Relaxed structures from a DFT study of Nb on Mo's site beside an adatom of H in free-standing monolayer 2H-MoTe2

They can include metastable forms and reference structures, such as a clean host or a free molecule. Learned potentials proposed many of the starting structures, and made any amorphous part.

A slab (HMo35NbTe72, charge +1, net moment 1 μB), relaxed in r2SCAN+rVV10:
109
Lattice="21.2375 0 0 -10.6187 18.3922 0 0 0 20" pbc="T T F"
Te 10.621 2.045 8.142
Te 8.849 5.108 8.143
Te 12.388 5.11 8.142
Te -3.542 8.178 8.141
Te 0.001 8.174 8.149
Te 3.54 8.175 8.143
Te 7.081 8.175 8.142
Te 10.62 8.173 8.142
Te 14.156 8.172 8.143
Te -5.307 11.235 8.141
Te -1.77 11.239 8.141
Te 1.769 11.241 8.14
Te 5.309 11.237 8.143
Te -3.54 14.306 8.15
Te 0.002 14.304 8.14
Te 3.538 14.303 8.146
Te -1.768 17.37 8.142
Te 1.767 17.371 8.143
Te 3.53 2.037 8.183
Te 7.077 2.046 8.152
Te 14.159 2.045 8.151
Te 17.705 2.04 8.182
Te 0.001 2.08 8.184
Te -1.776 5.116 8.163
Te 1.775 5.12 8.156
Te 5.311 5.106 8.151
Te 15.928 5.104 8.153
Te 8.851 11.239 8.15
Te 12.385 11.242 8.154
Te -7.075 14.295 8.161
Te 7.076 14.298 8.164
Te 10.62 14.313 8.183
Te -8.816 17.352 8.185
Te -5.297 17.369 8.155
Te 5.303 17.371 8.166
Te 8.818 17.352 8.179
Mo 7.092 0 9.947
Mo 10.616 0 9.939
Mo 14.142 0.001 9.948
Mo 8.854 3.064 9.941
Mo 12.387 3.07 9.941
Mo -3.548 6.149 9.948
Mo 3.547 6.14 9.947
Mo 7.082 6.135 9.941
Mo 10.617 6.13 9.939
Mo 14.156 6.13 9.941
Mo -5.311 9.195 9.939
Mo -1.772 9.197 9.94
Mo 1.772 9.203 9.94
Mo 5.308 9.194 9.939
Mo 8.852 9.192 9.941
Mo 12.389 9.194 9.941
Mo -7.067 12.245 9.948
Mo 7.074 12.247 9.948
Mo -3.538 12.258 9.94
Mo -0.001 12.261 9.937
Mo 3.538 12.258 9.94
Mo -1.762 15.325 9.94
Mo 1.767 15.327 9.94
Mo -1.784 3.095 9.981
Mo 1.782 3.108 9.979
Mo 5.312 3.068 9.956
Mo 15.92 3.064 9.958
Mo 0.002 6.139 9.954
Mo 10.613 12.255 9.958
Mo -8.826 15.298 9.981
Mo -5.303 15.325 9.954
Mo 5.295 15.317 9.955
Mo 8.832 15.304 9.982
Mo -7.034 18.381 9.979
Mo 7.053 18.39 9.982
Nb 10.612 18.389 10.037
Te 7.092 2.047 11.743
Te 10.621 2.044 11.737
Te 14.144 2.046 11.746
Te 5.319 5.118 11.744
Te 8.851 5.11 11.736
Te 12.385 5.112 11.737
Te 15.92 5.118 11.743
Te -3.544 8.189 11.742
Te 0.001 8.19 11.74
Te 3.542 8.185 11.739
Te 7.08 8.175 11.737
Te 10.62 8.17 11.737
Te 14.157 8.173 11.737
Te -5.299 11.229 11.742
Te -1.768 11.24 11.736
Te 1.767 11.242 11.737
Te 5.301 11.229 11.74
Te 8.844 11.225 11.746
Te 12.392 11.228 11.743
Te -3.526 14.298 11.739
Te 0.001 14.301 11.737
Te 3.524 14.295 11.744
Te -1.758 17.366 11.74
Te 1.756 17.367 11.741
Te 3.555 2.052 11.762
Te 17.68 2.056 11.768
Te 0.003 2.202 11.808
Te -1.787 5.154 11.758
Te 1.786 5.157 11.763
Te -7.048 14.266 11.76
Te 7.049 14.268 11.758
Te 10.621 14.284 11.767
Te -8.709 17.292 11.808
Te 8.707 17.288 11.818
Te -5.259 17.36 11.764
Te 5.263 17.362 11.757
H 10.593 18.375 11.86

A slab (HMo35NbTe72, charge +1, net moment 1 μB), relaxed in r2SCAN+rVV10:
109
Lattice="21.2375 0 0 -10.6187 18.3922 0 0 0 20" pbc="T T F"
Te 7.083 2.043 8.146
Te 1.777 5.124 8.149
Te -5.304 11.231 8.147
Te -3.533 14.3 8.15
Te -5.291 17.363 8.141
Te 3.532 2.04 8.174
Te 10.625 2.043 8.159
Te 14.162 2.038 8.185
Te -0.001 2.086 8.168
Te -1.77 5.123 8.164
Te 5.312 5.107 8.153
Te 8.85 5.108 8.153
Te 12.391 5.104 8.162
Te 15.931 5.1 8.178
Te -3.538 8.172 8.158
Te 0.005 8.175 8.158
Te 3.545 8.176 8.152
Te 7.083 8.175 8.152
Te 10.618 8.171 8.153
Te 14.157 8.17 8.155
Te -1.766 11.238 8.151
Te 1.775 11.239 8.152
Te 5.313 11.236 8.166
Te 8.845 11.238 8.164
Te 12.388 11.238 8.159
Te -7.073 14.294 8.163
Te 0.008 14.301 8.157
Te 3.54 14.299 8.174
Te 7.077 14.301 8.198
Te 10.614 14.307 8.185
Te -8.813 17.348 8.152
Te -1.766 17.368 8.154
Te 1.77 17.368 8.171
Te 5.307 17.367 8.244
Te 8.805 17.353 8.207
Te 17.709 2.026 8.255
Mo 7.079 0.002 9.946
Mo 5.321 3.061 9.949
Mo 8.849 3.061 9.949
Mo 7.079 6.134 9.948
Mo -1.768 9.199 9.95
Mo 1.777 9.201 9.949
Mo -3.538 12.257 9.946
Mo -5.294 15.328 9.949
Mo -1.764 15.32 9.948
Mo 10.614 -0.001 9.956
Mo 14.125 0.004 9.996
Mo -1.75 3.123 9.994
Mo 1.781 3.113 9.967
Mo 12.386 3.065 9.967
Mo 15.907 3.074 9.997
Mo -3.535 6.142 9.966
Mo 0.009 6.133 9.958
Mo 3.542 6.135 9.95
Mo 10.618 6.129 9.951
Mo 14.157 6.135 9.959
Mo -5.309 9.194 9.95
Mo 5.313 9.188 9.953
Mo 8.852 9.19 9.954
Mo 12.387 9.191 9.95
Mo -7.063 12.246 9.951
Mo 7.077 12.247 9.974
Mo 10.616 12.248 9.963
Mo 0.004 12.255 9.95
Mo 3.535 12.25 9.961
Mo -8.832 15.306 9.968
Mo 1.766 15.321 9.966
Mo 5.291 15.293 10
Mo 8.849 15.303 10.005
Nb -10.605 18.388 9.998
Mo -7.031 18.37 9.958
Mo 7.07 18.369 10.089
Te 3.55 2.041 11.74
Te 7.083 2.042 11.748
Te 5.315 5.107 11.743
Te 8.846 5.108 11.743
Te 0.007 8.185 11.745
Te 3.543 8.174 11.749
Te 7.083 8.168 11.75
Te 10.62 8.169 11.749
Te 14.156 8.181 11.75
Te -1.769 11.239 11.746
Te 12.399 11.228 11.749
Te -7.054 14.286 11.75
Te -3.532 14.297 11.745
Te -1.778 17.365 11.744
Te 10.607 2.044 11.753
Te 0.028 2.106 11.808
Te 14.131 2.055 11.79
Te 17.711 2.174 11.791
Te 1.786 5.137 11.766
Te 12.381 5.117 11.754
Te 15.918 5.143 11.769
Te -1.757 5.164 11.781
Te -3.538 8.19 11.753
Te -5.299 11.233 11.75
Te 1.764 11.231 11.754
Te 5.303 11.219 11.759
Te 8.853 11.22 11.761
Te -0.009 14.293 11.752
Te 3.506 14.267 11.778
Te 7.074 14.267 11.79
Te 10.649 14.271 11.772
Te -8.766 17.339 11.795
Te 5.173 17.296 11.804
Te -5.278 17.36 11.759
Te 1.724 17.359 11.773
H 7.105 18.337 11.82
Te 8.951 17.276 11.859

A slab (HMo35NbTe72, charge +1, net moment 1 μB), relaxed in r2SCAN+rVV10:
109
Lattice="21.2375 0 0 -10.6187 18.3922 0 0 0 20" pbc="T T F"
Te 3.535 2.041 7.511
Te 7.082 2.045 7.489
Te 10.616 2.046 7.492
Te 14.16 2.042 7.521
Te 0.005 2.104 7.454
Te 17.69 2.059 7.502
Te -1.776 5.115 7.514
Te 1.777 5.121 7.502
Te 5.311 5.109 7.489
Te 8.851 5.108 7.489
Te 12.387 5.106 7.493
Te 15.921 5.112 7.496
Te -3.538 8.173 7.491
Te 0.001 8.178 7.487
Te 3.542 8.179 7.488
Te 7.08 8.168 7.49
Te 10.618 8.168 7.489
Te 14.161 8.169 7.495
Te -5.303 11.233 7.487
Te -1.763 11.239 7.488
Te 1.774 11.238 7.487
Te 5.308 11.23 7.487
Te 8.85 11.236 7.515
Te 12.393 11.223 7.489
Te -7.071 14.291 7.505
Te -3.53 14.3 7.482
Te 0.004 14.307 7.486
Te 3.55 14.31 7.515
Te 7.067 14.278 7.48
Te 10.632 14.285 7.495
Te -8.79 17.342 7.45
Te -5.292 17.37 7.496
Te -1.761 17.37 7.486
Te 1.764 17.373 7.489
Te 5.282 17.371 7.483
Te 8.826 17.355 7.592
Mo 7.099 0.001 9.286
Mo 10.621 0.001 9.289
Mo 17.568 0.049 9.318
Nb 0.142 0.079 9.307
Mo 1.763 3.08 9.301
Mo 5.316 3.068 9.29
Mo 8.846 3.068 9.287
Mo 12.376 3.068 9.295
Mo 15.94 3.084 9.308
Mo 19.465 3.063 9.309
Mo 0.005 6.148 9.295
Mo 3.551 6.145 9.289
Mo 7.081 6.124 9.286
Mo 10.62 6.129 9.288
Mo 14.153 6.128 9.293
Mo 17.681 6.138 9.297
Mo -5.303 9.196 9.288
Mo -1.766 9.197 9.286
Mo 1.77 9.196 9.286
Mo 5.312 9.195 9.287
Mo 8.848 9.18 9.29
Mo 12.387 9.186 9.289
Mo 3.545 12.245 9.289
Mo 14.162 12.237 9.288
Mo -3.534 12.26 9.282
Mo 0.008 12.265 9.283
Mo 7.053 12.257 9.299
Mo 10.646 12.255 9.299
Mo 8.83 15.184 9.314
Mo -8.845 15.319 9.3
Mo -5.288 15.32 9.287
Mo -1.767 15.325 9.283
Mo 1.76 15.337 9.289
Mo 5.342 15.343 9.3
Mo -7.066 18.376 9.297
Mo 3.527 18.367 9.304
Te 8.823 17.35 10.875
Te 3.546 2.044 11.081
Te 7.084 2.043 11.086
Te 10.61 2.044 11.088
Te 14.148 2.045 11.083
Te 17.686 2.079 11.12
Te -1.774 5.128 11.086
Te 1.783 5.131 11.088
Te 5.314 5.111 11.087
Te 8.85 5.108 11.084
Te 12.383 5.11 11.091
Te 15.917 5.125 11.102
Te -3.537 8.182 11.089
Te 0.002 8.186 11.091
Te 3.541 8.181 11.086
Te 7.078 8.165 11.085
Te 10.619 8.166 11.088
Te 14.162 8.174 11.084
Te -5.298 11.235 11.085
Te -1.763 11.243 11.079
Te 1.769 11.238 11.084
Te 5.298 11.221 11.096
Te 8.85 11.226 11.077
Te 12.403 11.217 11.094
Te -7.059 14.285 11.078
Te -3.527 14.298 11.085
Te -0.001 14.303 11.083
Te 3.539 14.303 11.07
Te 7.05 14.26 11.127
Te 10.65 14.27 11.111
Te -5.281 17.366 11.083
Te -1.763 17.366 11.084
Te 1.75 17.367 11.098
Te 5.259 17.361 11.13
Te 0.014 2.121 11.157
Te -8.77 17.336 11.151
H 8.674 17.27 12.55

A slab (HMo35NbTe72, charge +1, net moment 1 μB), relaxed in HSE06:
109
Lattice="21.0747 0 0 -10.5374 18.2512 0 0 0 20" pbc="T T F"
Te 1.761 5.097 8.137
Te -5.242 17.227 8.128
Te 3.509 2.029 8.2
Te 7.03 2.029 8.157
Te 10.544 2.032 8.168
Te 14.05 2.027 8.193
Te -0.006 2.08 8.19
Te -1.759 5.088 8.176
Te 5.27 5.075 8.16
Te 8.78 5.071 8.166
Te 12.294 5.068 8.171
Te 15.806 5.066 8.189
Te -3.515 8.114 8.164
Te 0.001 8.113 8.17
Te 3.518 8.112 8.167
Te 7.028 8.114 8.158
Te 10.537 8.11 8.161
Te 14.048 8.11 8.162
Te -5.265 11.147 8.155
Te -1.753 11.154 8.161
Te 1.759 11.155 8.161
Te 5.27 11.153 8.173
Te 8.776 11.151 8.172
Te 12.292 11.154 8.169
Te -7.018 14.186 8.169
Te -3.511 14.193 8.166
Te 0.007 14.196 8.167
Te 3.513 14.192 8.183
Te 7.024 14.194 8.21
Te 10.528 14.197 8.191
Te -8.743 17.213 8.174
Te -1.755 17.24 8.168
Te 1.755 17.238 8.182
Te 8.727 17.218 8.199
Te 17.565 2.012 8.261
Te 5.267 17.24 8.258
Mo 7.009 -0.001 9.95
Mo 7.019 6.092 9.95
Mo -3.515 12.16 9.949
Mo 10.531 0.007 9.96
Mo 14.013 0.011 9.998
Mo 8.781 3.035 9.952
Mo 12.29 3.046 9.97
Mo -1.756 3.102 9.997
Mo 1.765 3.135 9.971
Mo 5.291 3.052 9.952
Mo 15.783 3.051 9.998
Mo -3.507 6.103 9.968
Mo 0.019 6.08 9.961
Mo 3.503 6.075 9.953
Mo 10.536 6.086 9.952
Mo 14.044 6.092 9.96
Mo -5.27 9.127 9.952
Mo -1.761 9.129 9.952
Mo 1.76 9.132 9.951
Mo 5.277 9.121 9.954
Mo 8.782 9.12 9.954
Mo 12.292 9.121 9.951
Mo -7.008 12.157 9.952
Mo 0.003 12.166 9.952
Mo 3.506 12.158 9.963
Mo 7.023 12.152 9.975
Mo 10.531 12.159 9.963
Mo -5.264 15.23 9.952
Mo -1.752 15.206 9.951
Mo 1.752 15.205 9.969
Mo 5.25 15.182 10.002
Mo 8.785 15.195 10.006
Mo 12.308 15.174 9.97
Mo -6.94 18.21 9.96
Nb 10.52 18.235 10
Mo 7.024 18.233 10.092
Te 3.525 2.03 11.72
Te 7.03 2.028 11.744
Te 5.274 5.076 11.742
Te 8.778 5.072 11.735
Te 12.284 5.082 11.749
Te -3.515 8.132 11.75
Te 0.003 8.124 11.737
Te 3.517 8.112 11.736
Te 7.028 8.109 11.746
Te 10.538 8.11 11.742
Te 14.046 8.121 11.744
Te -5.262 11.148 11.746
Te 1.749 11.146 11.748
Te 12.303 11.144 11.739
Te -1.757 11.155 11.739
Te -7.001 14.176 11.747
Te -3.51 14.19 11.734
Te -0.01 14.187 11.748
Te -1.766 17.237 11.737
Te 10.527 2.033 11.751
Te 14.019 2.045 11.786
Te 0.022 2.099 11.792
Te 17.565 2.156 11.788
Te -1.746 5.13 11.774
Te 1.77 5.111 11.785
Te 15.794 5.109 11.761
Te 5.262 11.136 11.752
Te 8.784 11.134 11.754
Te 3.48 14.159 11.772
Te 7.021 14.158 11.781
Te 10.564 14.159 11.768
Te -8.696 17.203 11.776
Te -5.23 17.225 11.777
Te 1.708 17.229 11.768
Te 5.129 17.168 11.797
H 7.047 18.166 11.823
Te 8.879 17.138 11.872

A slab (HMo35NbTe72, charge +1, net moment 1 μB), relaxed in HSE06:
109
Lattice="21.0747 0 0 -10.5374 18.2512 0 0 0 20" pbc="T T F"
Te 3.514 2.027 7.517
Te 7.03 2.031 7.508
Te 10.534 2.03 7.51
Te 14.049 2.026 7.538
Te 17.55 2.049 7.517
Te 0.007 2.091 7.466
Te -1.768 5.08 7.526
Te 1.765 5.081 7.523
Te 5.274 5.071 7.509
Te 8.785 5.071 7.508
Te 12.29 5.069 7.509
Te 15.795 5.08 7.506
Te -3.513 8.115 7.51
Te 0 8.117 7.505
Te 3.514 8.118 7.507
Te 7.025 8.107 7.51
Te 10.535 8.108 7.509
Te 14.049 8.11 7.515
Te -5.265 11.15 7.508
Te 5.264 11.143 7.507
Te 12.297 11.137 7.507
Te -1.753 11.155 7.512
Te 1.757 11.152 7.509
Te 8.78 11.152 7.539
Te -7.022 14.18 7.528
Te -3.508 14.192 7.504
Te 0 14.195 7.508
Te 3.522 14.2 7.541
Te 7.011 14.168 7.496
Te 10.55 14.173 7.516
Te -8.722 17.211 7.461
Te -5.255 17.239 7.523
Te -1.75 17.235 7.508
Te 1.746 17.237 7.507
Te 5.239 17.238 7.495
Te 8.755 17.222 7.617
Mo 3.511 0.003 9.308
Mo 7.046 0.006 9.3
Mo 10.538 0.001 9.301
Nb 0.155 0.084 9.316
Mo 17.419 0.053 9.327
Mo -1.754 3.043 9.313
Mo 1.761 3.04 9.308
Mo 5.27 3.041 9.301
Mo 8.779 3.046 9.299
Mo 12.279 3.047 9.303
Mo 15.816 3.071 9.312
Mo -0.003 6.1 9.302
Mo 3.528 6.099 9.3
Mo 7.028 6.079 9.299
Mo 10.539 6.084 9.3
Mo 14.044 6.081 9.302
Mo 17.541 6.092 9.304
Mo -5.264 9.128 9.3
Mo -1.753 9.125 9.299
Mo 1.753 9.124 9.299
Mo 5.269 9.125 9.301
Mo 8.779 9.109 9.304
Mo 12.288 9.12 9.302
Mo 3.516 12.147 9.304
Mo 14.048 12.142 9.303
Mo -3.512 12.169 9.298
Mo 0.005 12.17 9.298
Mo 6.991 12.169 9.312
Mo 10.569 12.161 9.312
Mo 8.759 15.059 9.326
Mo -8.783 15.213 9.313
Mo -5.254 15.199 9.302
Mo -1.758 15.206 9.299
Mo 1.741 15.221 9.303
Mo 5.308 15.232 9.313
Mo 3.499 18.221 9.312
Te 8.753 17.219 10.871
Te 3.522 2.032 11.094
Te 7.032 2.031 11.091
Te 10.529 2.029 11.091
Te 14.039 2.031 11.079
Te 17.546 2.073 11.115
Te -1.766 5.092 11.087
Te 1.768 5.09 11.083
Te 5.275 5.073 11.091
Te 8.784 5.071 11.089
Te 12.288 5.072 11.093
Te 15.792 5.091 11.104
Te -3.512 8.12 11.091
Te 0 8.12 11.095
Te 3.512 8.118 11.092
Te 7.023 8.103 11.091
Te 10.537 8.104 11.094
Te 14.05 8.111 11.086
Te -5.261 11.149 11.092
Te 5.255 11.134 11.104
Te 8.78 11.141 11.079
Te 12.306 11.13 11.104
Te -1.753 11.155 11.085
Te 1.752 11.15 11.091
Te 6.992 14.15 11.136
Te -7.012 14.175 11.084
Te -3.505 14.19 11.095
Te -0.004 14.193 11.091
Te 3.512 14.194 11.072
Te 10.568 14.158 11.116
Te -5.246 17.237 11.082
Te -1.751 17.233 11.091
Te 1.733 17.234 11.103
Te 5.213 17.23 11.138
Te 0.015 2.11 11.159
Te -8.702 17.207 11.163
H 8.624 17.145 12.539

A slab (HMo35NbTe72, charge +2), relaxed in HSE06:
109
Lattice="21.0747 0 0 -10.5374 18.2512 0 0 0 20" pbc="T T F"
Te 1.762 5.1 8.125
Te -5.263 11.144 8.149
Te -5.239 17.227 8.12
Te 3.505 2.027 8.193
Te 7.032 2.03 8.151
Te 10.547 2.033 8.159
Te 14.047 2.027 8.183
Te -0.002 2.079 8.187
Te -1.76 5.089 8.166
Te 5.272 5.073 8.158
Te 8.783 5.071 8.166
Te 12.295 5.07 8.167
Te 15.806 5.066 8.184
Te -3.517 8.116 8.158
Te 0.003 8.112 8.169
Te 3.519 8.112 8.165
Te 7.032 8.116 8.152
Te 10.539 8.109 8.156
Te 14.047 8.11 8.158
Te 8.776 11.147 8.164
Te -1.754 11.154 8.158
Te 1.759 11.157 8.151
Te 5.272 11.152 8.169
Te 12.292 11.152 8.168
Te -7.016 14.184 8.168
Te -3.509 14.193 8.163
Te 0.009 14.193 8.158
Te 3.51 14.19 8.171
Te 7.028 14.195 8.207
Te 10.529 14.195 8.184
Te -8.74 17.214 8.171
Te -1.755 17.241 8.169
Te 1.755 17.239 8.175
Te 8.729 17.22 8.183
Te 17.563 2.014 8.253
Te 5.27 17.241 8.252
Mo 7 0.005 9.947
Mo 5.287 3.045 9.949
Mo 8.785 3.029 9.95
Mo 3.5 6.067 9.95
Mo 7.018 6.097 9.948
Mo -1.763 9.127 9.949
Mo 1.762 9.14 9.948
Mo 12.292 9.12 9.95
Mo -3.518 12.16 9.947
Mo 0.005 12.165 9.948
Mo -5.262 15.236 9.95
Mo -1.745 15.201 9.948
Mo 10.534 0.011 9.955
Mo 14.015 0.013 9.991
Mo 12.29 3.046 9.966
Mo 15.779 3.048 9.993
Mo -1.756 3.105 9.99
Mo 1.768 3.144 9.965
Mo -3.505 6.104 9.963
Mo 0.022 6.068 9.956
Mo 10.539 6.087 9.951
Mo 14.047 6.093 9.958
Mo 5.281 9.118 9.951
Mo 8.785 9.119 9.953
Mo 15.803 9.126 9.95
Mo -7.002 12.153 9.951
Mo 3.506 12.159 9.957
Mo 7.028 12.15 9.97
Mo 10.526 12.158 9.96
Mo 1.753 15.205 9.963
Mo 5.244 15.177 9.993
Mo 8.798 15.209 10.001
Mo 12.302 15.176 9.966
Mo -6.935 18.206 9.956
Nb 10.511 18.223 9.996
Mo 7.036 18.234 10.087
Te 3.52 2.028 11.719
Te 7.032 2.029 11.745
Te 5.274 5.074 11.739
Te 8.779 5.071 11.732
Te 12.287 5.082 11.749
Te -3.516 8.131 11.75
Te 0.005 8.122 11.731
Te 3.517 8.112 11.732
Te 7.031 8.111 11.748
Te 10.54 8.108 11.745
Te 14.045 8.12 11.746
Te -5.259 11.146 11.749
Te 1.75 11.149 11.749
Te 5.263 11.137 11.748
Te 12.302 11.143 11.738
Te -1.756 11.155 11.737
Te -6.999 14.176 11.743
Te -3.507 14.19 11.733
Te -0.005 14.185 11.748
Te -1.765 17.237 11.73
Te 10.531 2.032 11.753
Te 14.018 2.043 11.784
Te 0.024 2.098 11.782
Te 17.564 2.159 11.783
Te -1.747 5.129 11.772
Te 1.77 5.114 11.787
Te 15.794 5.107 11.758
Te 8.783 11.132 11.756
Te 3.478 14.158 11.77
Te 7.023 14.162 11.77
Te 10.564 14.158 11.767
Te -8.694 17.204 11.772
Te -5.227 17.225 11.78
Te 1.711 17.229 11.763
Te 5.133 17.166 11.787
H 7.05 18.173 11.817
Te 8.881 17.138 11.88

A slab (HMo35NbTe72, charge -1, net moment 1 μB), relaxed in r2SCAN+rVV10:
109
Lattice="21.2375 0 0 -10.6187 18.3922 0 0 0 20" pbc="T T F"
Te 17.705 2.071 7.541
Te 5.276 17.351 7.535
Te 3.529 2.041 7.591
Te 7.072 2.041 7.573
Te 10.614 2.041 7.562
Te 14.161 2.042 7.559
Te 0.004 2.066 7.575
Te -1.764 5.118 7.579
Te 1.773 5.117 7.583
Te 5.305 5.109 7.578
Te 8.845 5.11 7.569
Te 12.388 5.113 7.561
Te 15.931 5.123 7.558
Te -3.534 8.182 7.568
Te 0.004 8.18 7.577
Te 3.54 8.18 7.579
Te 7.076 8.176 7.577
Te 10.617 8.179 7.572
Te 14.161 8.18 7.567
Te -5.305 11.243 7.572
Te -1.766 11.241 7.572
Te 1.772 11.241 7.577
Te 5.312 11.244 7.586
Te 8.845 11.243 7.58
Te 12.39 11.246 7.574
Te -7.077 14.302 7.579
Te -3.539 14.303 7.572
Te 0 14.3 7.57
Te 3.543 14.3 7.579
Te 7.091 14.304 7.602
Te 10.607 14.323 7.62
Te -8.829 17.355 7.582
Te -5.305 17.366 7.576
Te -1.772 17.364 7.564
Te 1.754 17.36 7.553
Te 8.814 17.352 7.592
Mo 17.628 0.028 9.297
Mo 12.386 3.067 9.349
Mo 15.933 3.08 9.345
Mo 3.517 18.377 9.343
Nb 21.233 -0.001 9.424
Mo -1.769 3.083 9.376
Mo 1.773 3.09 9.385
Mo 5.31 3.067 9.372
Mo 8.849 3.063 9.359
Mo -3.543 6.145 9.362
Mo 0.003 6.145 9.374
Mo 3.542 6.143 9.374
Mo 7.079 6.131 9.367
Mo 10.62 6.13 9.359
Mo 14.159 6.134 9.355
Mo -5.305 9.199 9.363
Mo -1.768 9.202 9.368
Mo 1.77 9.203 9.373
Mo 5.308 9.197 9.374
Mo 8.846 9.196 9.37
Mo 12.393 9.197 9.363
Mo 10.619 12.243 9.374
Mo -7.069 12.257 9.371
Mo -3.534 12.26 9.367
Mo 0.001 12.261 9.368
Mo 3.535 12.26 9.376
Mo 7.078 12.257 9.387
Mo -8.822 15.31 9.393
Mo -5.301 15.319 9.372
Mo -1.767 15.324 9.363
Mo 1.765 15.328 9.362
Mo 5.31 15.319 9.376
Mo 8.829 15.321 9.428
Mo -7.05 18.387 9.379
Mo -3.529 18.386 9.365
Mo -0.002 18.386 9.355
Te 10.624 2.042 11.146
Te 14.163 2.04 11.129
Te 17.696 2.035 11.137
Te 12.392 5.105 11.147
Te 15.927 5.108 11.149
Te 5.298 17.384 11.14
Te 3.54 2.044 11.166
Te 7.084 2.041 11.157
Te -0.002 2.104 11.216
Te -1.777 5.123 11.162
Te 1.774 5.128 11.173
Te 5.311 5.11 11.163
Te 8.853 5.106 11.154
Te -3.54 8.179 11.16
Te -0.001 8.183 11.167
Te 3.539 8.18 11.169
Te 7.08 8.171 11.164
Te 10.623 8.17 11.154
Te 14.162 8.171 11.153
Te -5.302 11.236 11.161
Te -1.767 11.242 11.163
Te 1.766 11.243 11.169
Te 5.303 11.236 11.172
Te 8.852 11.23 11.174
Te 12.397 11.232 11.163
Te -7.059 14.29 11.178
Te -3.53 14.302 11.162
Te 0.001 14.306 11.159
Te 3.531 14.31 11.164
Te 7.054 14.292 11.194
Te 10.634 14.282 11.169
Te -8.785 17.349 11.211
Te -5.287 17.365 11.167
Te -1.762 17.368 11.157
Te 1.765 17.372 11.153
Te 8.878 17.308 11.351
H 10.028 16.575 12.465

A slab (HMo35NbTe72, charge -1, net moment 1 μB), relaxed in r2SCAN+rVV10:
109
Lattice="21.2375 0 0 -10.6187 18.3922 0 0 0 20" pbc="T T F"
Te 7.074 2.041 7.531
Te 10.619 2.043 7.535
Te -0.007 2.105 7.484
Te 17.679 2.116 7.483
Te 1.773 5.13 7.523
Te 5.304 5.105 7.531
Te 8.845 5.106 7.541
Te 12.386 5.112 7.532
Te 15.92 5.14 7.528
Te -3.535 8.188 7.525
Te 0 8.184 7.526
Te 3.538 8.178 7.538
Te 7.079 8.174 7.534
Te 10.62 8.17 7.532
Te 14.166 8.179 7.538
Te -5.295 11.237 7.525
Te -1.766 11.242 7.536
Te 1.767 11.238 7.532
Te 5.305 11.235 7.535
Te 12.411 11.218 7.527
Te -3.531 14.3 7.526
Te -0.003 14.303 7.532
Te 3.514 14.29 7.527
Te 7.056 14.284 7.544
Te 10.67 14.253 7.485
Te -8.799 17.333 7.484
Te -5.29 17.363 7.524
Te -1.767 17.368 7.538
Te 1.764 17.369 7.535
Te 5.282 17.359 7.546
Te 3.515 2.029 7.572
Te 14.167 2.054 7.56
Te -1.773 5.126 7.56
Te 8.863 11.24 7.56
Te -7.067 14.293 7.56
Te 8.781 17.332 7.651
Mo 7.08 -0.001 9.328
Mo 10.618 0 9.329
Nb 0.129 0.074 9.326
Mo 17.543 0.189 9.341
Mo 1.731 3.114 9.331
Mo 5.315 3.068 9.328
Mo 8.845 3.056 9.328
Mo 12.378 3.079 9.33
Mo 15.954 3.119 9.335
Mo 19.439 3.059 9.333
Mo 3.539 6.132 9.328
Mo 7.069 6.131 9.328
Mo 10.622 6.132 9.328
Mo 14.153 6.138 9.329
Mo -3.56 6.166 9.33
Mo 0.021 6.158 9.329
Mo -5.292 9.206 9.328
Mo -1.768 9.196 9.327
Mo 1.761 9.2 9.328
Mo 5.309 9.195 9.329
Mo 8.855 9.179 9.33
Mo 12.392 9.188 9.329
Mo -7.06 12.226 9.33
Mo 7.06 12.245 9.337
Mo -3.538 12.263 9.327
Mo 0.002 12.262 9.328
Mo 3.527 12.254 9.331
Mo 10.678 12.256 9.335
Mo 8.931 15.098 9.341
Mo -5.276 15.331 9.329
Mo -1.771 15.317 9.328
Mo 1.758 15.32 9.331
Mo 5.252 15.291 9.336
Mo 12.369 15.306 9.333
Mo -7.056 18.334 9.331
Mo 3.516 18.383 9.336
Te 8.771 17.326 10.829
Te 3.519 2.032 11.089
Te 7.074 2.041 11.124
Te 10.616 2.043 11.123
Te 14.161 2.059 11.108
Te -1.772 5.131 11.1
Te 1.774 5.133 11.135
Te 5.305 5.106 11.124
Te 8.844 5.106 11.114
Te 12.385 5.114 11.126
Te 15.919 5.147 11.134
Te -3.534 8.19 11.131
Te 0 8.186 11.129
Te 3.537 8.176 11.118
Te 7.078 8.171 11.123
Te 10.622 8.168 11.126
Te 14.167 8.179 11.118
Te -5.293 11.237 11.131
Te -1.767 11.241 11.118
Te 1.763 11.236 11.126
Te 5.299 11.228 11.129
Te 8.864 11.233 11.108
Te 12.416 11.213 11.134
Te -7.062 14.292 11.1
Te -3.53 14.299 11.129
Te -0.006 14.302 11.125
Te 3.508 14.286 11.139
Te 7.045 14.271 11.132
Te -5.286 17.362 11.135
Te -1.769 17.367 11.118
Te 1.756 17.367 11.129
Te 5.265 17.357 11.13
Te -0.005 2.11 11.176
Te 17.678 2.132 11.188
Te 10.684 14.244 11.187
Te -8.794 17.333 11.176
H 8.691 17.278 12.517
